Relaxed point defects in Li3TaO4 (P2/c)

Each is one defect in a periodic cell, named by the atoms that it adds and removes. Nearby atoms may have rearranged, and its site needn't be the most stable one. Unless it was free, the lattice is the bulk crystal's, which may come from another functional.

One Ta vacancy (Li72O96Ta23, net moment 1 μB), relaxed in r2SCAN:
191
Lattice="12.0132 0 0.005 -15.0034 0 12.411 -30.0331 -11.9665 -0.0125" pbc="T T T"
Li 3.764 -0.633 0.761
O -27.639 -11.125 0.933
O -21.663 -8.305 0.918
O -15.708 -8.301 0.924
Li -14.188 -6.824 0.921
Li -8.164 -6.721 0.924
O -3.66 -2.342 0.927
O 2.337 -2.257 0.944
Li -2.046 -0.748 0.948
O -24.851 -11.17 1.008
O -18.769 -11.112 1.017
Ta -20.037 -9.698 1.01
O -12.878 -8.325 0.999
Li -17.454 -6.794 1.008
Li -11.611 -6.815 1.015
O -12.845 -5.181 0.977
O -6.826 -5.109 0.99
Ta -2.068 -3.76 1.011
Ta -8.071 -3.695 1.04
Li 6.459 -0.703 1.014
Li 0.923 -0.446 1.003
O -21.645 -11.126 1.114
Ta -14.203 -9.822 1.133
Li -23.359 -9.671 1.077
O -18.858 -8.249 1.062
O -9.675 -5.099 1.13
O -3.688 -5.141 1.149
Li -5.224 -3.785 1.075
Li 0.726 -3.731 1.111
O -0.833 -2.353 1.148
O -6.855 -2.259 1.135
Li -17.133 -9.811 1.279
Li -24.66 -11.093 3.03
O -20.366 -9.8 2.982
O -26.2 -9.661 2.998
Li -21.784 -8.267 3.037
Li -12.865 -8.093 3.006
O -11.199 -6.671 3.018
O -8.4 -3.782 2.997
O -2.36 -3.808 3.007
Li 2.148 -2.41 3.033
Li -6.364 -2.202 3.023
O -5.162 -0.669 3.021
Ta -21.741 -11.414 3.059
Li -30.769 -11.173 3.114
Li -15.754 -8.33 3.11
Li -18.726 -7.998 3.067
O -20.35 -6.646 3.142
O -17.222 -6.628 3.056
Ta -9.78 -5.452 3.074
Ta -15.775 -5.44 3.102
Li -12.775 -5.375 3.088
Li -6.763 -5.342 3.091
Li -3.74 -2.275 3.072
O -23.146 -9.81 3.189
O -17.351 -9.62 3.212
O -14.351 -6.648 3.179
O -11.187 -3.821 3.195
O -5.163 -3.78 3.204
Li -1.078 -2.23 3.153
O -2.296 -0.68 3.164
O 1.184 -0.552 3.299
O -27.73 -11.901 3.649
O -27.828 -11.318 4.89
Li -26.267 -9.703 4.897
O -33.851 -11.128 5.041
O -9.859 -5.137 5.047
Li -8.286 -3.711 5.029
O -6.685 -2.276 5.035
Li -20.332 -9.715 5.084
Ta -29.538 -9.611 5.062
O -24.683 -8.298 5.11
O -15.887 -5.115 5.069
Li -14.306 -3.763 5.117
O -0.678 -2.307 5.098
O -30.704 -11.118 5.194
O -24.703 -11.145 5.16
Ta -23.45 -9.706 5.157
O -15.852 -8.387 5.234
O -18.758 -8.236 5.181
Li -13.982 -6.778 5.163
Li -20.07 -6.703 5.168
Li -11.336 -6.749 5.245
O -12.702 -5.152 5.221
O -18.725 -5.123 5.216
Ta -11.458 -3.738 5.167
Ta -5.457 -3.714 5.187
Li -5.268 -0.733 5.229
Li -2.04 -0.692 5.184
O -21.877 -8.304 5.272
Li -17.372 -6.674 5.288
O -9.849 -2.322 5.264
O -3.86 -2.308 5.286
Li -7.853 -0.731 5.355
Li 0.544 -0.744 5.39
Li -33.698 -11.211 7.147
O -29.118 -9.713 7.076
O -23.172 -9.666 7.119
O -14.335 -6.854 7.147
Li -15.688 -5.274 7.149
Li -21.706 -5.238 7.149
O -11.154 -3.654 7.124
O -17.192 -3.637 7.131
Li -30.97 -11.151 7.213
Ta -27.589 -8.294 7.225
Ta -21.582 -8.23 7.244
O -20.357 -6.799 7.186
Li -13.03 -5.277 7.227
Li -19.042 -5.225 7.234
Ta -9.559 -2.256 7.233
O -8.316 -0.822 7.204
O -2.309 -0.833 7.194
Li -24.962 -11.162 7.258
O -26.327 -9.69 7.303
O -32.355 -9.646 7.286
Li -24.761 -8.241 7.322
Li -18.753 -8.224 7.336
O -17.167 -6.853 7.313
O -23.197 -6.831 7.337
O -14.345 -3.678 7.285
O -8.321 -3.665 7.296
Ta -3.556 -2.246 7.251
O 0.847 -0.843 7.342
Li -27.68 -11.19 7.359
Li -12.757 -2.275 7.359
Li -6.725 -2.267 7.42
O -5.167 -0.839 7.356
O -30.699 -11.288 9.226
O -27.866 -8.157 9.174
O -21.878 -8.141 9.197
O -18.684 -5.298 9.22
O -12.696 -5.304 9.236
O -15.859 -2.162 9.206
O -9.858 -2.169 9.192
O -36.699 -11.282 9.254
Li -32.272 -9.959 9.285
Li -26.237 -9.942 9.328
Li -35.267 -9.688 9.337
Li -26.29 -6.671 9.299
Li -20.255 -6.647 9.331
Ta -23.28 -6.523 9.307
Ta -17.268 -6.54 9.291
O -15.826 -5.317 9.339
Li -20.269 -3.993 9.314
Li -14.278 -4.015 9.305
Li -17.258 -3.723 9.326
Li -11.256 -3.715 9.309
Li -8.239 -0.645 9.334
Li -2.239 -0.635 9.305
Ta -11.26 -0.546 9.306
Ta -5.239 -0.538 9.326
O -33.843 -11.286 9.357
O -27.838 -11.297 9.359
Li -29.253 -9.676 9.369
O -30.672 -8.129 9.373
O -24.669 -8.148 9.413
O -21.851 -5.298 9.363
O -12.661 -2.164 9.406
O -6.648 -2.154 9.425
O -32.216 -9.645 11.246
O -29.362 -6.795 11.242
O -11.327 -0.861 11.245
O -26.179 -9.666 11.318
Li -33.754 -8.217 11.271
O -23.355 -6.815 11.268
O -20.194 -3.668 11.321
O -14.194 -3.671 11.328
Li -9.767 -2.251 11.253
Li -15.771 -2.236 11.297
O -5.32 -0.853 11.287
Li -39.557 -11.153 11.384
Li -33.478 -11.194 11.374
Li -30.801 -11.144 11.405
O -29.378 -9.599 11.415
Ta -30.94 -8.279 11.364
Li -27.843 -8.277 11.399
Ta -24.965 -8.233 11.384
O -26.196 -6.811 11.421
O -20.177 -6.816 11.409
Li -21.495 -5.266 11.388
Li -18.835 -5.275 11.447
Li -15.535 -5.284 11.37
Ta -12.965 -2.253 11.368
Ta -18.957 -2.247 11.389
O -14.187 -0.823 11.406
O -8.186 -0.829 11.431
Li -36.847 -11.213 11.489
O -35.358 -9.646 11.474
Li -24.859 -5.24 11.488
O -17.355 -3.666 11.474
O -11.363 -3.635 11.5
